Relaxed structures: P63mc AlN(10-10) on P63mc PbI2(0001) [4H polytype]

7 cells of AlN(10-10) on 6 of PbI2(0001), with [2-423] along [1-100]; the film is strained by +4.2% and −3.5% in the plane and +0.2% along its normal. The learned potential PET-MAD placed the film on the substrate, for up to three pairs of terminations. DFT then relaxed up to 6 Å on each side of the interface, with the rest of the substrate held and the rest of the film rigid, and the same atoms of each slab alone.

The interface (98 Al, 48 I, 98 N and 24 Pb atoms), relaxed in r2SCAN+rVV10:
268
Lattice="0 7.915 0 -13.7091 0 0 0 0 60.48" pbc="T T F"
I -9.142 2.634 7.899
I -4.572 2.634 7.899
I -0.002 2.634 7.899
I -11.427 6.591 7.899
I -6.857 6.591 7.899
I -2.287 6.591 7.899
Pb -11.425 1.314 9.784
Pb -6.855 1.314 9.784
Pb -2.286 1.314 9.784
Pb -9.14 5.272 9.784
Pb -4.57 5.272 9.784
Pb -0.001 5.272 9.784
I -11.428 3.953 11.661
I -6.858 3.953 11.661
I -2.289 3.953 11.661
I -9.143 7.91 11.661
I -4.574 7.91 11.661
I -0.004 7.91 11.661
I -11.424 1.319 14.99
I -6.855 1.319 14.99
I -2.285 1.319 14.99
I -9.139 5.277 14.99
I -4.57 5.277 14.99
I 0 5.277 14.99
Pb -9.139 2.638 16.872
Pb -4.57 2.638 16.872
Pb 0 2.638 16.872
Pb -11.424 6.596 16.872
Pb -6.855 6.596 16.872
Pb -2.285 6.596 16.872
I -9.139 0 18.753
I -4.57 0 18.753
I 0 0 18.753
I -11.424 3.957 18.753
I -6.855 3.957 18.753
I -2.285 3.957 18.753
I -9.139 2.638 22.051
I -4.57 2.638 22.051
I 0 2.638 22.051
I -11.424 6.596 22.051
I -6.855 6.596 22.051
I -2.285 6.596 22.051
Pb -11.424 1.319 23.933
Pb -6.855 1.319 23.933
Pb -2.285 1.319 23.933
Pb -9.139 5.277 23.933
Pb -4.57 5.277 23.933
Pb 0 5.277 23.933
I -9.139 0 25.814
I -4.57 0 25.814
I 0 0 25.814
I -11.424 3.957 25.814
I -6.855 3.957 25.814
I -2.285 3.957 25.814
I -6.819 1.332 28.822
I -9.18 5.325 28.86
I -4.198 5.343 29.141
I -11.524 1.474 29.206
I -1.854 1.161 29.513
I -13.694 5.141 29.46
Pb -4.587 2.567 30.732
Pb -6.814 6.588 30.703
Pb -8.952 2.684 30.778
Pb -11.183 6.657 30.907
Pb -2.211 6.502 31.386
Pb -13.44 2.658 31.477
I -6.683 3.979 32.564
I -8.901 0.133 32.652
I -4.79 7.886 32.733
I -2.535 3.637 32.982
I -10.897 4.195 32.952
I -13.376 7.722 33.074
N -10.86 0.983 35.643
N -4.979 2.127 35.645
N -12.835 3.234 35.639
N -6.951 4.374 35.686
N -1.062 5.523 35.654
N -8.909 6.625 35.654
N -3.004 7.785 35.654
Al -2.39 4.356 35.781
Al -10.242 5.469 35.795
Al -4.336 6.639 35.849
Al -12.209 7.75 35.786
Al -6.3 0.975 35.852
Al -0.447 2.088 35.88
Al -8.277 3.227 35.883
Al -9.391 0.279 36.439
Al -3.495 1.434 36.441
Al -11.345 2.54 36.436
Al -5.45 3.689 36.444
Al -13.298 4.816 36.428
Al -7.424 5.951 36.448
N -0.074 0.428 36.539
N -7.914 1.547 36.498
N -2.043 2.702 36.519
N -9.884 3.815 36.513
N -3.989 4.958 36.483
N -11.833 6.082 36.476
Al -1.533 7.077 36.456
N -5.95 7.215 36.5
Al -13.253 0.887 38.339
N -3.975 1.013 38.291
Al -7.379 2.019 38.335
N -11.809 2.146 38.293
Al -1.506 3.158 38.331
N -5.929 3.274 38.294
Al -9.347 4.287 38.331
N -0.053 4.407 38.288
Al -3.459 5.41 38.321
N -7.892 5.538 38.297
Al -11.303 6.542 38.309
N -2.017 6.666 38.3
Al -5.421 7.673 38.334
N -9.851 7.798 38.291
Al -2.502 0.309 39.2
N -6.914 0.445 39.215
Al -10.34 1.438 39.196
N -1.038 1.581 39.219
Al -4.46 2.569 39.2
N -8.871 2.71 39.213
Al -12.296 3.702 39.197
N -2.999 3.84 39.216
Al -6.421 4.831 39.199
N -10.834 4.974 39.214
Al -0.542 5.961 39.198
N -4.953 6.098 39.212
Al -8.384 7.092 39.199
N -12.785 7.227 39.217
Al -6.412 0.882 40.993
N -10.826 1.015 40.983
Al -0.536 2.013 40.993
N -4.951 2.146 40.983
Al -8.37 3.143 40.993
N -12.785 3.276 40.983
Al -2.495 4.274 40.993
N -6.909 4.407 40.983
Al -10.329 5.405 40.993
N -1.034 5.538 40.983
Al -4.453 6.535 40.993
N -8.868 6.668 40.983
Al -12.287 7.666 40.993
N -2.993 7.799 40.983
Al -9.349 0.316 41.904
N -0.056 0.451 41.912
Al -3.473 1.446 41.904
N -7.889 1.581 41.912
Al -11.307 2.577 41.904
N -2.014 2.712 41.912
Al -5.432 3.708 41.904
N -9.848 3.843 41.912
Al -13.266 4.839 41.904
N -3.973 4.973 41.912
Al -7.39 5.969 41.904
N -11.806 6.104 41.912
Al -1.515 7.1 41.904
N -5.931 7.235 41.912
Al -13.266 0.882 43.684
N -3.972 1.015 43.674
Al -7.391 2.013 43.684
N -11.806 2.146 43.674
Al -1.516 3.143 43.684
N -5.93 3.276 43.674
Al -9.35 4.274 43.684
N -0.055 4.407 43.674
Al -3.474 5.405 43.684
N -7.889 5.538 43.674
Al -11.308 6.535 43.684
N -2.013 6.668 43.674
Al -5.433 7.666 43.684
N -9.847 7.799 43.674
Al -2.494 0.316 44.594
N -6.91 0.451 44.603
Al -10.328 1.446 44.594
N -1.035 1.581 44.603
Al -4.453 2.577 44.594
N -8.869 2.712 44.603
Al -12.286 3.708 44.594
N -2.993 3.843 44.603
Al -6.411 4.839 44.594
N -10.827 4.973 44.603
Al -0.536 5.969 44.594
N -4.952 6.104 44.603
Al -8.37 7.1 44.594
N -12.786 7.235 44.603
Al -6.412 0.882 46.374
N -10.826 1.015 46.365
Al -0.536 2.013 46.374
N -4.951 2.146 46.365
Al -8.37 3.143 46.374
N -12.785 3.276 46.365
Al -2.495 4.274 46.374
N -6.909 4.407 46.365
Al -10.329 5.405 46.374
N -1.034 5.538 46.365
Al -4.453 6.535 46.374
N -8.868 6.668 46.365
Al -12.287 7.666 46.374
N -2.993 7.799 46.365
Al -9.349 0.316 47.285
N -0.056 0.451 47.294
Al -3.473 1.446 47.285
N -7.889 1.581 47.294
Al -11.307 2.577 47.285
N -2.014 2.712 47.294
Al -5.432 3.708 47.285
N -9.848 3.843 47.294
Al -13.266 4.839 47.285
N -3.973 4.973 47.294
Al -7.39 5.969 47.285
N -11.806 6.104 47.294
Al -1.515 7.1 47.285
N -5.931 7.235 47.294
Al -13.277 0.873 49.072
N -3.979 1.01 49.062
Al -7.402 2.003 49.072
N -11.813 2.141 49.062
Al -1.526 3.134 49.072
N -5.938 3.272 49.062
Al -9.36 4.265 49.072
N -0.062 4.403 49.062
Al -3.485 5.396 49.072
N -7.896 5.533 49.062
Al -11.318 6.526 49.072
N -2.021 6.664 49.062
Al -5.443 7.657 49.072
N -9.854 7.795 49.062
Al -2.482 0.328 49.934
Al -10.316 1.458 49.934
Al -4.44 2.589 49.934
Al -12.274 3.72 49.934
Al -6.399 4.85 49.934
Al -0.523 5.981 49.934
Al -8.357 7.112 49.934
N -6.913 0.448 49.975
N -1.038 1.579 49.975
N -8.872 2.71 49.975
N -2.996 3.84 49.975
N -10.83 4.971 49.975
N -4.955 6.102 49.975
N -12.789 7.232 49.975
Al -6.44 0.855 51.835
N -10.854 0.991 51.775
Al -0.565 1.986 51.835
N -4.979 2.122 51.775
Al -8.398 3.116 51.835
N -12.813 3.253 51.775
Al -2.523 4.247 51.835
N -6.937 4.383 51.775
Al -10.357 5.378 51.835
N -1.062 5.514 51.775
Al -4.482 6.509 51.835
N -8.896 6.645 51.775
Al -12.315 7.639 51.835
N -3.02 7.775 51.775
Al -9.246 0.404 52.415
Al -3.371 1.535 52.415
Al -11.205 2.666 52.415
Al -5.33 3.797 52.415
Al -13.163 4.927 52.415
Al -7.288 6.058 52.415
Al -1.413 7.189 52.415
N -0.091 0.418 52.605
N -7.925 1.549 52.605
N -2.05 2.68 52.605
N -9.884 3.81 52.605
N -4.008 4.941 52.605
N -11.842 6.072 52.605
N -5.967 7.202 52.605

The strained slab of P63mc AlN(10-10) alone (98 Al and 98 N atoms), relaxed in r2SCAN+rVV10:
196
Lattice="0 7.915 0 -13.7091 0 0 0 0 30.24" pbc="T T F"
N -10.855 0.991 6.635
N -4.98 2.121 6.635
N -12.813 3.252 6.635
N -6.938 4.383 6.635
N -1.063 5.514 6.635
N -8.896 6.644 6.635
N -3.021 7.775 6.635
Al -6.299 0.979 6.84
Al -0.424 2.11 6.84
Al -8.258 3.24 6.84
Al -2.382 4.371 6.84
Al -10.216 5.502 6.84
Al -4.341 6.633 6.84
Al -12.174 7.763 6.84
Al -9.373 0.295 7.411
Al -3.498 1.426 7.411
Al -11.332 2.557 7.412
Al -5.456 3.687 7.411
Al -13.29 4.818 7.411
Al -7.415 5.949 7.412
Al -1.54 7.08 7.412
N -0.076 0.432 7.483
N -7.91 1.563 7.483
N -2.034 2.693 7.483
N -9.868 3.824 7.483
N -3.993 4.955 7.483
N -11.827 6.086 7.483
N -5.951 7.216 7.483
Al -13.251 0.896 9.314
N -3.97 1.018 9.275
Al -7.376 2.026 9.314
N -11.803 2.149 9.275
Al -1.5 3.157 9.314
N -5.928 3.28 9.275
Al -9.334 4.288 9.314
N -0.053 4.41 9.275
Al -3.459 5.418 9.314
N -7.886 5.541 9.275
Al -11.293 6.549 9.314
N -2.011 6.672 9.275
Al -5.417 7.68 9.314
N -9.845 7.803 9.275
Al -2.501 0.312 10.179
N -6.91 0.451 10.198
Al -10.334 1.442 10.179
N -1.034 1.582 10.198
Al -4.459 2.573 10.179
N -8.868 2.713 10.198
Al -12.293 3.704 10.179
N -2.993 3.844 10.198
Al -6.418 4.835 10.179
N -10.826 4.974 10.198
Al -0.542 5.965 10.179
N -4.951 6.105 10.198
Al -8.376 7.096 10.179
N -12.785 7.236 10.198
Al -6.408 0.887 11.974
N -10.822 1.02 11.965
Al -0.533 2.018 11.974
N -4.947 2.151 11.965
Al -8.366 3.149 11.974
N -12.781 3.282 11.965
Al -2.491 4.279 11.974
N -6.906 4.412 11.965
Al -10.325 5.41 11.974
N -1.03 5.543 11.965
Al -4.45 6.541 11.974
N -8.864 6.674 11.965
Al -12.283 7.672 11.974
N -2.989 7.804 11.965
Al -9.345 0.321 12.885
N -0.052 0.456 12.894
Al -3.47 1.452 12.885
N -7.886 1.587 12.894
Al -11.303 2.583 12.885
N -2.01 2.717 12.894
Al -5.428 3.713 12.885
N -9.844 3.848 12.894
Al -13.262 4.844 12.885
N -3.969 4.979 12.894
Al -7.386 5.975 12.885
N -11.803 6.109 12.894
Al -1.511 7.105 12.885
N -5.927 7.24 12.894
Al -13.263 0.887 14.665
N -3.968 1.02 14.656
Al -7.387 2.018 14.665
N -11.802 2.151 14.656
Al -1.512 3.149 14.665
N -5.926 3.282 14.656
Al -9.346 4.279 14.665
N -0.051 4.412 14.656
Al -3.47 5.41 14.665
N -7.885 5.543 14.656
Al -11.304 6.541 14.665
N -2.009 6.674 14.656
Al -5.429 7.672 14.665
N -9.843 7.804 14.656
Al -2.49 0.321 15.576
N -6.906 0.456 15.585
Al -10.324 1.452 15.576
N -1.031 1.587 15.585
Al -4.449 2.583 15.576
N -8.865 2.717 15.585
Al -12.283 3.713 15.576
N -2.99 3.848 15.585
Al -6.407 4.844 15.576
N -10.823 4.979 15.585
Al -0.532 5.975 15.576
N -4.948 6.109 15.585
Al -8.366 7.105 15.576
N -12.782 7.24 15.585
N -10.822 1.02 17.347
N -4.947 2.151 17.347
N -12.781 3.282 17.347
N -6.906 4.412 17.347
N -1.03 5.543 17.347
N -8.864 6.674 17.347
N -2.989 7.804 17.347
Al -6.408 0.887 17.356
Al -0.533 2.018 17.356
Al -8.366 3.149 17.356
Al -2.491 4.279 17.356
Al -10.325 5.41 17.356
Al -4.45 6.541 17.356
Al -12.283 7.672 17.356
Al -9.345 0.321 18.267
N -0.052 0.456 18.275
Al -3.47 1.452 18.267
N -7.886 1.587 18.275
Al -11.303 2.583 18.267
N -2.01 2.717 18.275
Al -5.428 3.713 18.267
N -9.844 3.848 18.275
Al -13.262 4.844 18.267
N -3.969 4.979 18.275
Al -7.386 5.975 18.267
N -11.803 6.109 18.275
Al -1.511 7.105 18.267
N -5.927 7.24 18.275
N -3.975 1.016 20.043
N -11.809 2.147 20.043
N -5.934 3.277 20.043
N -0.058 4.408 20.043
N -7.892 5.539 20.043
N -2.017 6.669 20.043
N -9.851 7.8 20.043
Al -13.273 0.878 20.053
Al -7.398 2.009 20.053
Al -1.522 3.14 20.053
Al -9.356 4.27 20.053
Al -3.481 5.401 20.053
Al -11.315 6.532 20.053
Al -5.439 7.662 20.053
Al -2.478 0.333 20.916
Al -10.312 1.464 20.916
Al -4.436 2.594 20.916
Al -12.27 3.725 20.916
Al -6.395 4.856 20.916
Al -0.52 5.986 20.916
Al -8.353 7.117 20.916
N -6.909 0.453 20.956
N -1.034 1.584 20.956
N -8.868 2.715 20.956
N -2.992 3.846 20.956
N -10.826 4.976 20.956
N -4.951 6.107 20.956
N -12.785 7.238 20.956
Al -6.436 0.86 22.816
N -10.85 0.997 22.756
Al -0.561 1.991 22.816
N -4.975 2.127 22.756
Al -8.395 3.122 22.816
N -12.809 3.258 22.756
Al -2.519 4.253 22.816
N -6.933 4.389 22.756
Al -10.353 5.383 22.816
N -1.058 5.519 22.756
Al -4.478 6.514 22.816
N -8.892 6.65 22.756
Al -12.311 7.645 22.816
N -3.017 7.781 22.756
Al -9.243 0.41 23.396
Al -3.367 1.54 23.396
Al -11.201 2.671 23.396
Al -5.326 3.802 23.396
Al -13.159 4.933 23.396
Al -7.284 6.063 23.396
Al -1.409 7.194 23.396
N -0.088 0.423 23.586
N -7.921 1.554 23.586
N -2.046 2.685 23.586
N -9.88 3.816 23.586
N -4.004 4.946 23.586
N -11.838 6.077 23.586
N -5.963 7.208 23.586
